Relaxed crystal structures

PrNiZn4 (P-6m2), relaxed in r2SCAN:
{"group": "P-6m2", "cell": {"a": 5.238, "c": 4.185}, "sites": [["Pr", "1a", 0, 0, 0], ["Ni", "1c", "1/3", "2/3", 0], ["Zn", "1e", "2/3", "1/3", 0], ["Zn", "3k", 0.4959, 0.5041, 0.5]]}

ScNiH4 (Cmc21), relaxed in r2SCAN:
{"group": "Cmc2_1", "cell": {"a": 3.408, "b": 11.124, "c": 4.502}, "sites": [["Sc", "4a", 0, 0.1392, 0], ["Ni", "4a", 0, 0.4059, 0.0119], ["H", "4a", 0, 0.0855, 0.5087], ["H", "4a", 0, 0.2997, 0.2521], ["H", "4a", 0, 0.3133, 0.737], ["H", "4a", 0, 0.4794, 0.3102]]}
